Relaxed crystal structures

EuI2 (Pnma), relaxed in r2SCAN:
{"group": "Pnma", "cell": {"a": 12.355, "b": 4.892, "c": 8.406}, "sites": [["Eu", "4c", 0.1714, 0.25, 0.1283], ["I", "4c", 0.3775, 0.25, 0.8785], ["I", "4c", 0.3934, 0.25, 0.3727]]}

LiMgIr (Pnma), relaxed in r2SCAN:
{"group": "Pnma", "cell": {"a": 6.436, "b": 3.153, "c": 8.606}, "sites": [["Ir", "4c", 0.1254, 0.25, 0.2321], ["Li", "4c", 0.104, 0.25, 0.6035], ["Mg", "4c", 0.1468, 0.25, 0.9098]]}

MgIrZn (Pnma), relaxed in r2SCAN:
{"group": "Pnma", "cell": {"a": 6.35, "b": 3.088, "c": 9.124}, "sites": [["Ir", "4c", 0.1288, 0.25, 0.2291], ["Zn", "4c", 0.0974, 0.25, 0.6068], ["Mg", "4c", 0.1502, 0.25, 0.9148]]}

LiMgAu (Pnma), relaxed in r2SCAN:
{"group": "Pnma", "cell": {"a": 6.849, "b": 3.335, "c": 8.966}, "sites": [["Au", "4c", 0.1281, 0.25, 0.2314], ["Li", "4c", 0.105, 0.25, 0.6004], ["Mg", "4c", 0.1438, 0.25, 0.9088]]}

LiIrSi (Pnma), relaxed in r2SCAN:
{"group": "Pnma", "cell": {"a": 6.855, "b": 3.912, "c": 6.592}, "sites": [["Li", "4c", 0.0136, 0.25, 0.6531], ["Ir", "4c", 0.1469, 0.25, 0.0579], ["Si", "4c", 0.8041, 0.25, 0.131]]}

MgIrGa (Pnma), relaxed in r2SCAN:
{"group": "Pnma", "cell": {"a": 6.167, "b": 3.202, "c": 9.224}, "sites": [["Ir", "4c", 0.1219, 0.25, 0.2389], ["Ga", "4c", 0.1115, 0.25, 0.6069], ["Mg", "4c", 0.1461, 0.25, 0.9163]]}

MgIrAl (Pnma), relaxed in r2SCAN:
{"group": "Pnma", "cell": {"a": 6.709, "b": 2.935, "c": 9.46}, "sites": [["Ir", "4c", 0.1371, 0.25, 0.2138], ["Al", "4c", 0.0812, 0.25, 0.6264], ["Mg", "4c", 0.1544, 0.25, 0.9184]]}

MgIrGa (Pnma), relaxed in r2SCAN:
{"group": "Pnma", "cell": {"a": 6.746, "b": 2.942, "c": 9.475}, "sites": [["Ir", "4c", 0.1355, 0.25, 0.2086], ["Ga", "4c", 0.0784, 0.25, 0.6265], ["Mg", "4c", 0.1583, 0.25, 0.9181]]}

LiOsSi (Pnma), relaxed in r2SCAN:
{"group": "Pnma", "cell": {"a": 7.044, "b": 2.952, "c": 7.841}, "sites": [["Li", "4c", 0.028, 0.25, 0.6435], ["Os", "4c", 0.1322, 0.25, 0.0979], ["Si", "4c", 0.7922, 0.25, 0.1316]]}

LiIrB (Pnma), relaxed in r2SCAN:
{"group": "Pnma", "cell": {"a": 7.092, "b": 3.553, "c": 5.315}, "sites": [["Li", "4c", 0.0702, 0.25, 0.6055], ["Ir", "4c", 0.146, 0.25, 0.0796], ["B", "4c", 0.8445, 0.25, 0.137]]}
